Relaxed surfaces of CaSnTlPb2V3O12 (P-1)

Miller indices refer to the conventional cell with roughly a = 10.1 Å, b = 10.5 Å, c = 7.3 Å, alpha = 89.9°, beta = 90.7°, gamma = 119.7°. A slab's termination, or an adsorbate's site, needn't be the most stable one. Unless it was free, the lattice is the bulk crystal's, which may come from another functional.

A (001) slab (4 Ca, 48 O, 8 Pb, 4 Sn, 4 Tl and 12 V atoms), relaxed in r2SCAN:
80
Lattice="9.987 0 0 4.9499 9.0349 0 0 0 29.0526" pbc="T T F"
Sn 4.939 2.767 7.748
O 8.855 3.099 7.826
O 12.869 6.194 7.815
O 8.217 7.99 7.756
O 4.064 1.372 9.043
Pb 6.462 6.571 9.112
Tl 12.527 8.609 9.087
Pb 11.088 2.206 9.238
O 6.478 2.787 9.19
V 8.122 3.409 9.232
O 4.115 4.101 9.171
V 12.786 5.281 9.152
V 8.783 8.635 9.151
O 11.264 4.429 9.282
O 8.13 5.128 9.572
O 10.231 7.853 9.603
O 7.526 8.195 10.278
O 9.137 2.598 10.415
O 12.749 6.369 10.496
Ca 10.103 5.882 10.783
Ca 4.829 2.696 11.004
O 5.811 5.922 11.33
O 2.05 2.219 11.352
O 7.274 0.384 11.653
O 4.565 0.73 12.204
O 6.828 3.415 12.189
O 3.616 4.182 12.416
V 6.812 5.14 12.499
O 8.411 5.786 12.541
Pb 8.577 2.04 12.64
O 10.778 4.442 12.586
Pb 3.771 6.421 12.643
V 2.107 3.349 12.651
Tl 7.162 8.899 12.738
V 10.938 8.977 12.699
O 10.801 7.226 12.756
O 6.067 5.415 13.961
O 2.144 2.499 14.098
O 6.393 0.606 14.205
Sn 9.879 5.904 14.161
O 8.516 7.819 14.847
Sn 5.031 2.521 14.891
O 12.766 5.926 14.955
O 8.843 3.009 15.092
O 4.109 1.199 16.296
Tl 12.697 8.56 16.314
Pb 1.152 2.003 16.41
V 2.815 5.075 16.401
Pb 6.332 6.385 16.413
V 8.921 8.482 16.354
O 6.499 2.639 16.511
O 4.132 3.982 16.466
V 8.098 3.284 16.553
O 11.293 4.243 16.637
O 10.344 7.695 16.848
O 8.082 5.01 16.864
O 7.636 8.041 17.4
O 9.098 2.503 17.722
O 12.859 6.205 17.7
Ca 10.081 5.728 18.048
Ca 4.806 2.543 18.27
O 2.16 2.056 18.557
O 5.772 5.826 18.638
O 7.383 0.229 18.775
O 4.679 0.572 19.449
O 6.779 3.297 19.481
O 3.646 3.996 19.771
V 6.787 5.015 19.82
Pb 3.822 6.219 19.815
Pb 8.447 1.854 19.94
V 2.123 3.143 19.9
O 10.794 4.323 19.882
O 8.431 5.638 19.863
V 11.076 8.825 19.901
O 10.845 7.052 20.01
Tl 7.333 8.85 19.966
O 2.041 2.23 21.238
O 6.054 5.326 21.226
O 6.693 0.435 21.296
Sn 9.97 5.658 21.305

A (010) slab (4 Ca, 48 O, 8 Pb, 4 Sn, 4 Tl and 12 V atoms), relaxed in r2SCAN with the first 40 atoms held:
80
Lattice="7.2872 0 0 -0.0125 9.987 0 0 0 33.5556" pbc="T T F"
O 1.651 0.85 12.661
O 5.782 0.308 13.23
O 3.673 8.575 13.333
O 6.197 7.568 13.609
V 5.195 8.9 14.008
Tl 5.287 2.657 14.072
V 1.576 0.999 14.417
Tl 1.484 7.242 14.352
O 0.573 2.331 14.816
O 3.097 1.325 15.092
O 0.989 9.591 15.195
O 5.119 9.049 15.763
Pb 5.181 6.17 16.541
Pb 1.366 3.642 16.577
O 0.07 7.135 16.696
O 2.815 7.077 16.927
Sn 3.669 0.018 17.014
O 6.393 4.102 17.091
O 5.29 1.467 17.203
Ca 7.026 9.764 17.16
O 3.756 3.742 17.578
V 1.382 7.089 17.807
O 0.972 1.813 17.875
V 5.243 3.065 17.861
O 5.23 9.094 18.577
O 1.22 8.589 18.668
O 5.292 6.26 18.788
O 1.282 5.754 18.879
V 1.281 1.797 19.595
O 5.553 3.049 19.581
V 5.131 7.76 19.649
O 2.769 1.119 19.878
O 1.234 3.395 20.253
Ca 6.774 5.085 20.296
O 0.132 0.76 20.365
Sn 2.856 4.844 20.442
O 3.697 7.772 20.529
O 6.442 7.714 20.759
Pb 5.159 1.22 20.879
Pb 1.331 8.678 20.915
O 2.735 1.932 7.543
Pb 5.326 1.236 7.58
Pb 1.69 9 7.729
O 0.03 2.655 7.757
O 6.54 9.266 8.038
O 5.696 6.618 8.137
O 3.897 8.811 8.425
V 1.474 2.179 8.589
Ca 7.193 4.954 8.694
O 1.405 6.98 8.844
V 5.43 8.137 8.753
O 1.274 0.66 9.439
O 1.698 3.533 9.654
O 5.34 1.347 9.784
O 5.408 4.22 9.829
O 5.7 8.133 10.5
V 1.554 6.872 10.558
V 5.318 2.81 10.733
O 0.309 5.756 11
O 2.972 6.15 11.048
Ca 6.988 0.155 11.196
O 1.419 8.44 11.294
Sn 3.124 9.789 11.547
O 6.732 2.646 11.692
Pb 5.346 6.253 11.742
O 3.953 2.83 11.759
Pb 1.687 3.72 11.875
O 1.399 5.728 21.774
O 3.498 3.275 22.088
O 5.38 5.222 22.187
O 6.081 2.572 22.637
V 4.894 3.779 22.937
Tl 5.09 7.617 23.109
Tl 1.264 2.19 23.249
V 1.353 5.934 23.525
O 0.139 6.954 23.911
O 2.841 6.525 24.208
O 1.302 4.416 24.42
O 4.473 3.993 24.607
Sn 3.023 4.959 25.672

A (011) slab (4 Ca, 48 O, 8 Pb, 4 Sn, 4 Tl and 12 V atoms), relaxed in r2SCAN with the first 34 atoms held:
80
Lattice="9.987 0 0 -5.028 11.7647 0 0 0 26.9222" pbc="T T F"
V -2.9 8.802 11.432
Ca 0.126 0.164 11.57
O 2.756 0.73 11.615
O 0.301 2.473 11.87
V -1.094 3.44 11.926
O -1.4 9.564 11.861
Tl 2.65 3.435 12.032
O -2.914 7.207 11.968
O 5.753 9.69 12.041
O 0.76 11.571 12.105
O 7.561 2.492 12.439
V 1.795 10.242 12.495
Sn 0.013 6.733 12.673
O 3.394 10.777 12.883
O -0.944 4.836 12.993
O 3.738 7.106 13.104
Pb -1.31 11.218 13.386
Pb 6.164 5.396 13.536
O 1.116 9.508 13.818
O 0.839 0.014 13.929
O 1.46 5.837 14.04
Sn 4.841 9.881 14.249
V 3.059 6.372 14.427
O 2.321 2.357 14.484
O 4.094 5.043 14.817
Tl 7.231 1.414 14.89
O -0.899 6.924 14.881
V 0.988 1.409 14.997
O -2.22 9.407 14.954
O -0.406 2.376 15.053
O 6.254 7.049 15.062
O 7.126 4.119 15.307
Ca -0.232 4.685 15.352
V -2.233 7.812 15.49
O 3.901 11.521 7.502
Pb -4.108 10.067 8.021
O 0.683 4.825 8.397
O 1.513 10.571 8.552
Sn 0.275 2.883 8.819
O 2.353 7.071 8.832
V 3.088 10.992 8.846
O 4.026 0.019 9.271
Tl -2.519 6.192 9.321
O 4.122 9.631 9.343
O 2.336 2.43 9.447
V 1.013 6.217 9.382
O -0.34 7.288 9.442
O -3.801 11.705 9.503
O -2.883 8.813 9.707
Ca -0.137 9.587 9.794
V 2.687 0.78 9.904
O 8.181 0.447 10.161
O -1.36 3.874 10.308
Pb 3.606 7.76 10.606
Pb 6.347 1.544 10.682
O 1.334 5.756 11.004
O 1.813 9.123 11.174
O 3.041 7.49 15.748
O 3.519 10.858 15.918
Pb 3.535 3.305 16.24
Pb 1.247 8.854 16.316
O 1.255 0.975 16.614
O 1.701 4.403 16.761
V 7.194 4.069 17.018
Ca 4.991 7.027 17.128
O -2.25 7.801 17.215
O -1.332 4.909 17.419
O 7.546 2.419 17.476
O 5.193 9.326 17.48
V 3.841 10.397 17.54
O 0.731 6.983 17.579
Tl -2.614 10.422 17.601
O 5.855 4.83 17.651
Sn -0.38 1.966 18.103
V 1.766 5.622 18.076
O 2.5 9.543 18.09
O 3.34 6.043 18.37
O 9.198 0.025 18.526
Pb -1.025 6.547 18.901
O 0.953 5.093 19.42

A (-111) slab (4 Ca, 48 O, 8 Pb, 4 Sn, 4 Tl and 12 V atoms), relaxed in r2SCAN with the first 34 atoms held:
80
Lattice="10.3019 0 0 -4.6158 11.4611 0 0 0 27.141" pbc="T T F"
O 6.558 6.158 11.486
O 3.234 7.344 11.516
O 2.133 2.002 11.714
V 2.338 3.717 11.664
Sn 0.171 6.499 11.881
V -0.478 10.223 12.025
O 7.242 3.604 12.096
Pb 3.012 10.275 12.117
O 0.992 4.538 12.374
Ca 5.405 2.221 12.505
O 3.83 4.136 12.472
V 7.268 5.195 12.688
O -1.291 8.995 12.838
O 4.439 0.109 13.041
O 9.552 1.452 13.077
O -1.421 5.762 13.121
Pb 1.404 0.674 13.529
Pb 4.099 6.088 13.612
O 6.925 1 14.02
O 6.253 5.31 14.064
O 1.064 6.653 14.1
O 2.179 9.228 14.303
V 8.537 1.567 14.453
Ca 0.099 4.541 14.636
O 1.673 2.626 14.669
O 4.512 2.224 14.767
O 8.564 3.158 15.045
Pb -2.124 7.948 15.024
V 1.365 8 15.116
Sn 5.332 0.263 15.26
O 3.371 4.76 15.427
V 3.165 3.045 15.477
O -2.346 10.879 15.625
O 9.247 0.604 15.655
O -0.118 5.56 7.652
Pb 2.02 5.232 7.97
O 7.421 5.979 8.478
O 0.775 11.436 8.645
O 7.061 2.271 8.758
V -1.211 6.177 8.833
O 2.039 7.196 8.974
O -0.956 7.845 9.152
Ca 0.856 9.248 9.153
O 4.88 7.052 9.251
Pb 2.876 1.166 9.571
V 6.093 1.227 9.578
Sn 5.862 5.209 9.61
O 3.332 9.424 9.805
V 3.44 7.737 9.907
O 2.348 4.141 10.031
O 4.707 2.102 10.282
O -0.907 5.352 10.286
Tl -3.154 8.61 10.305
Tl 9.037 2.564 10.525
O -1.438 10.695 10.659
O 6.933 0.741 11.017
O 0.996 9.579 11.407
O -0.109 8.644 15.734
O -1.43 6.021 16.124
O 2.326 7.528 16.482
Tl 6.768 4.198 16.616
Tl 4.042 9.613 16.836
O 6.411 1.41 16.855
O 0.797 4.66 16.86
O 3.156 2.621 17.11
V -2.552 10.486 17.234
O -2.445 8.799 17.336
Sn -0.359 1.553 17.531
V -0.589 5.535 17.563
Pb 2.628 5.596 17.57
O -3.992 11.171 17.89
Ca 0.032 8.975 17.988
O 1.843 10.378 17.989
O -1.152 11.027 18.168
V 6.714 0.585 18.308
O -1.557 4.491 18.383
O 0.113 6.787 18.496
O 8.385 0.783 18.663
Pb 3.483 1.53 19.171
O 5.621 1.202 19.489
